Relaxed surfaces of Sr7Bi23O40 (C2/m)

Miller indices refer to the conventional cell with roughly a = 19.8 Å, b = 20.1 Å, c = 6.9 Å, beta = 96.8°. A slab's termination, or an adsorbate's site, needn't be the most stable one. Unless it was free, the lattice is the bulk crystal's, which may come from another functional.

A (100) slab with O added as an adsorbate (Bi23O41Sr7), relaxed in RPBE with the first 40 atoms held:
71
Lattice="6.8708 0 0 0 19.9097 0 0 0 22.0659" pbc="T T F"
O 3.602 9.955 6.221
O 0.23 4.333 6.272
O 0.23 15.576 6.272
Bi 1.016 2.127 6.548
Bi 4.632 3.758 6.527
O 3.486 5.623 6.534
Bi 1.303 6.117 6.496
Bi 4.509 7.961 6.509
O 6.651 8.215 6.512
Bi 1.1 9.955 6.504
O 6.651 11.694 6.512
Bi 4.509 11.949 6.509
Bi 1.303 13.793 6.496
O 3.486 14.286 6.534
Bi 4.632 16.152 6.527
Bi 1.016 17.783 6.548
O 3.147 2.087 6.641
O 3.147 17.822 6.641
Bi 5.057 0 6.664
O 0.433 0 7.125
O 4.755 3.912 8.624
O 1.204 6.14 8.572
O 4.45 8.079 8.599
O 1.3 9.955 8.597
O 4.45 11.831 8.599
O 1.204 13.77 8.572
O 4.755 15.997 8.624
O 4.619 0 8.706
O 0.975 2.348 8.659
O 0.975 17.562 8.659
Sr 0 0 9.783
Sr 3.435 1.983 9.783
Bi 0 3.993 9.783
Sr 3.435 5.926 9.783
Sr 0 7.968 9.783
Bi 3.435 9.955 9.783
Sr 0 11.942 9.783
Sr 3.435 13.984 9.783
Bi 0 15.917 9.783
Sr 3.435 17.927 9.783
O 2.204 0.064 10.76
O 5.933 2.334 10.886
O 2.118 3.971 10.912
O 5.573 9.871 10.937
O 2.282 11.686 10.938
O 5.699 13.837 10.921
O 2.155 15.975 10.871
O 5.963 17.599 10.891
O 5.682 6.087 10.981
O 2.474 8.089 10.966
O 6.376 0.029 12.508
O 3.581 18.148 12.46
O 3.704 2.132 12.766
O 3.346 13.779 12.795
Bi 2.236 19.767 12.849
Bi 5.794 2.046 12.986
Bi 2.235 3.902 13.009
O 3.261 5.789 13.018
O 0.333 7.895 13.034
Bi 5.72 9.905 13.037
O 6.697 11.812 12.979
Bi 2.264 11.953 13.029
Bi 5.633 13.828 13.004
Bi 2.224 16.14 12.988
Bi 5.853 17.842 13.011
Bi 5.722 6.14 13.058
Bi 2.466 7.935 13.054
O 0.087 15.564 13.067
O 6.833 4.373 13.277
O 3.536 10.15 13.324
O 1.146 17.999 13.51

A (100) slab with CO added as an adsorbate (Bi23CO41Sr7), relaxed in RPBE with the first 40 atoms held:
72
Lattice="6.8708 0 0 0 19.9097 0 0 0 22.0659" pbc="T T F"
O 3.602 9.955 6.221
O 0.23 4.333 6.272
O 0.23 15.576 6.272
Bi 1.016 2.127 6.548
Bi 4.632 3.758 6.527
O 3.486 5.623 6.534
Bi 1.303 6.117 6.496
Bi 4.509 7.961 6.509
O 6.651 8.215 6.512
Bi 1.1 9.955 6.504
O 6.651 11.694 6.512
Bi 4.509 11.949 6.509
Bi 1.303 13.793 6.496
O 3.486 14.286 6.534
Bi 4.632 16.152 6.527
Bi 1.016 17.783 6.548
O 3.147 2.087 6.641
O 3.147 17.822 6.641
Bi 5.057 0 6.664
O 0.433 0 7.125
O 4.755 3.912 8.624
O 1.204 6.14 8.572
O 4.45 8.079 8.599
O 1.3 9.955 8.597
O 4.45 11.831 8.599
O 1.204 13.77 8.572
O 4.755 15.997 8.624
O 4.619 0 8.706
O 0.975 2.348 8.659
O 0.975 17.562 8.659
Sr 0 0 9.783
Sr 3.435 1.983 9.783
Bi 0 3.993 9.783
Sr 3.435 5.926 9.783
Sr 0 7.968 9.783
Bi 3.435 9.955 9.783
Sr 0 11.942 9.783
Sr 3.435 13.984 9.783
Bi 0 15.917 9.783
Sr 3.435 17.927 9.783
O 5.906 2.351 10.902
O 2.123 3.945 10.929
O 2.103 15.985 10.929
O 5.878 17.581 10.897
O 2.257 19.861 10.856
O 5.66 6.145 10.997
O 2.424 8.078 10.97
O 5.568 9.941 10.963
O 2.405 11.816 10.957
O 5.686 13.787 10.977
O 6.425 0.054 12.466
O 3.71 2.15 12.854
O 3.358 14.182 12.935
O 3.66 17.923 12.89
Bi 1.955 19.547 12.905
Bi 5.81 2.12 13.009
Bi 2.256 3.81 13.024
O 0.16 11.731 13.013
Bi 2.336 11.973 13.044
Bi 2.164 16.118 13.027
Bi 5.886 17.86 12.998
O 3.378 5.639 13.072
Bi 5.593 6.131 13.072
Bi 2.377 7.982 13.061
O 0.235 8.209 13.066
Bi 5.76 9.954 13.056
Bi 5.581 13.8 13.05
O 6.681 4.363 13.284
O 3.296 9.977 13.329
O 6.698 15.586 13.258
C 1.42 0.631 16.367
O 1.994 1.329 17.067
